Relaxed surfaces of CN2Be (Cc)

Miller indices refer to the conventional cell with roughly a = 7.0 Å, b = 5.2 Å, c = 4.4 Å, beta = 115.0°. A slab's termination, or an adsorbate's site, needn't be the most stable one. Unless it was free, the lattice is the bulk crystal's, which may come from another functional.

A (100) slab (8 Be, 8 C and 16 N atoms), relaxed in r2SCAN+rVV10 with the first 16 atoms held:
32
Lattice="4.3177 0 0 0 5.2224 0 0 0 22.9834" pbc="T T F"
Be 1.525 0.647 9.887
N 3.078 0.823 9.888
C 3.621 2.006 9.908
N 0.712 2.061 9.92
C 1.462 3.217 9.908
N 2.87 3.161 9.92
N 0.919 4.399 9.888
Be 3.684 4.575 9.887
N 0.018 0.55 13.096
C 2.927 0.605 13.085
N 2.384 1.788 13.065
Be 0.832 1.964 13.064
Be 2.99 3.259 13.064
N 0.226 3.434 13.065
C 0.768 4.617 13.085
N 2.177 4.673 13.096
N 1.403 0.55 6.724
C 4.312 0.605 6.71
N 3.769 1.788 6.687
Be 2.217 1.964 6.703
Be 0.058 3.259 6.703
N 1.61 3.434 6.687
C 2.153 4.618 6.71
N 3.562 4.672 6.724
Be 0.148 0.647 16.27
N 1.7 0.824 16.279
C 2.245 2.007 16.277
N 3.653 2.061 16.275
C 0.086 3.215 16.277
N 1.494 3.161 16.275
N 3.859 4.399 16.279
Be 2.307 4.576 16.27

A (201) slab (24 Be, 24 C and 48 N atoms), relaxed in r2SCAN+rVV10 with the first 36 atoms held:
96
Lattice="7.0961 0 0 -3.8434 9.7119 0 0 0 25.8935" pbc="T T F"
N 0.103 0.926 10.74
N -1.818 5.782 10.74
N -0.912 3.039 10.868
N -2.833 7.895 10.868
Be 5.998 0.262 11.487
C 5.011 2.634 11.536
Be 4.077 5.118 11.487
C 3.089 7.49 11.536
N 4.124 3.555 11.78
N 2.203 8.411 11.78
N 4.83 1.32 11.907
N 2.908 6.176 11.907
Be 2.794 3.217 12.526
Be 0.872 8.073 12.526
C 3.697 0.812 12.575
C 1.775 5.668 12.575
N 1.759 4.39 12.819
N -0.163 9.246 12.819
N 2.666 1.646 12.947
N 0.744 6.502 12.947
C 1.492 1.241 13.615
Be 0.558 3.725 13.566
C -0.43 6.097 13.615
Be -1.364 8.581 13.566
N 0.605 2.162 13.859
N -1.316 7.018 13.859
N -0.611 4.783 13.986
N -2.533 9.639 13.986
Be 6.371 1.825 14.605
Be 4.449 6.681 14.605
C 5.352 4.275 14.654
C 3.431 9.131 14.654
N 5.336 2.997 14.898
N 3.415 7.853 14.898
N 6.243 0.254 15.026
N 4.321 5.11 15.026
N -3.078 9.696 6.612
C 4.797 5.46 7.433
Be -3.077 8.253 7.415
C -0.1 0.375 7.466
Be 5.753 2.888 7.456
N 4.169 6.527 7.538
N 6.162 1.458 7.603
N 4.752 4.168 7.704
Be 4.809 1.123 8.44
C 3.605 3.576 8.416
Be 2.774 6.055 8.442
N 3.034 9.012 8.533
N 3.693 2.312 8.64
N 2.603 4.431 8.74
N 1.729 7.146 8.823
C 1.81 8.452 8.794
N 0.744 9.299 8.992
Be 2.416 1.62 9.339
C 1.397 4.004 9.4
Be 0.451 6.484 9.415
N 2.374 0.05 9.521
C -0.52 8.886 9.455
N 0.483 4.905 9.588
N 1.26 2.702 9.783
N -0.69 7.566 9.83
Be -2.955 9.371 10.045
Be -0.796 4.602 10.45
C 0.117 2.185 10.49
C -1.817 7.068 10.5
Be 4.137 2.333 15.646
C 3.149 4.72 15.698
Be 2.22 7.2 15.677
C 1.228 9.552 15.703
N 2.265 5.633 15.935
N 4.201 0.777 15.965
N 2.982 3.404 16.084
N 1.029 8.244 16.074
Be 2.906 0.429 16.754
C 1.891 2.911 16.797
Be 1.012 5.347 16.829
C -0.112 7.735 16.764
N -0.115 6.455 17.016
N 1.925 1.641 17.086
N -1.138 8.574 17.139
N 0.839 3.746 17.16
Be 0.8 0.892 17.817
C -0.284 3.333 17.832
Be -1.312 5.788 17.779
C -2.311 8.138 17.822
N -1.244 4.158 18.139
N -2.5 6.834 18.104
N -3.195 9.083 18.144
N -0.363 1.992 18.172
C 5.824 1.269 18.73
C 3.329 6.328 18.688
Be 4.441 4.123 18.775
Be 2.498 8.649 18.829
N 3.296 5.032 18.918
N 2.325 7.121 18.891
N 5.292 0.31 19.161

A (31-1) slab (12 Be, 12 C and 24 N atoms), relaxed in r2SCAN+rVV10 with the first 18 atoms held:
48
Lattice="5.0047 0 0 -0.2639 6.771 0 0 0 25.6911" pbc="T T F"
N 4.767 4.788 10.525
Be 0.429 1.867 10.938
N 0.683 0.267 11.137
Be 0.984 4.264 11.471
N 1.406 2.759 11.77
C 1.457 6.666 11.963
N 1.777 5.42 12.161
C 2.319 2.229 12.53
N 2.487 0.866 12.639
Be 2.89 4.716 13.052
N 3.144 3.116 13.251
Be 3.709 0.342 13.585
N 3.866 5.608 13.884
C 4.182 2.744 14.077
N 4.502 1.499 14.275
C 4.78 5.078 14.644
N -0.057 3.715 14.753
Be 0.61 0.794 15.166
Be 0.952 5.286 7.434
N 0.196 1.263 7.677
N 1.148 3.806 7.686
N 1.709 6.524 7.788
C 1.452 0.991 7.882
Be 0.072 2.749 8.115
N 2.445 1.955 8.332
C 2.233 3.28 8.259
Be 2.781 5.829 8.744
N 3.128 4.227 8.834
Be 3.882 1.312 8.934
N 3.656 6.676 9.71
N 4.523 2.614 9.781
C 4.101 3.869 9.753
C 4.582 6.164 10.445
N 0.604 5.962 15.35
Be 1.144 3.183 15.729
N 1.602 1.688 15.947
C 1.61 5.601 16.238
N 1.87 4.347 16.487
C 2.497 1.161 16.746
N 2.392 6.564 16.873
N 3.302 2.015 17.471
Be 2.83 3.589 17.487
Be 3.57 6.095 17.92
C 4.435 1.549 18.214
N 4.858 0.396 18.383
N 3.721 4.604 18.493
C 4.537 3.729 18.725
N 0.161 2.689 18.812
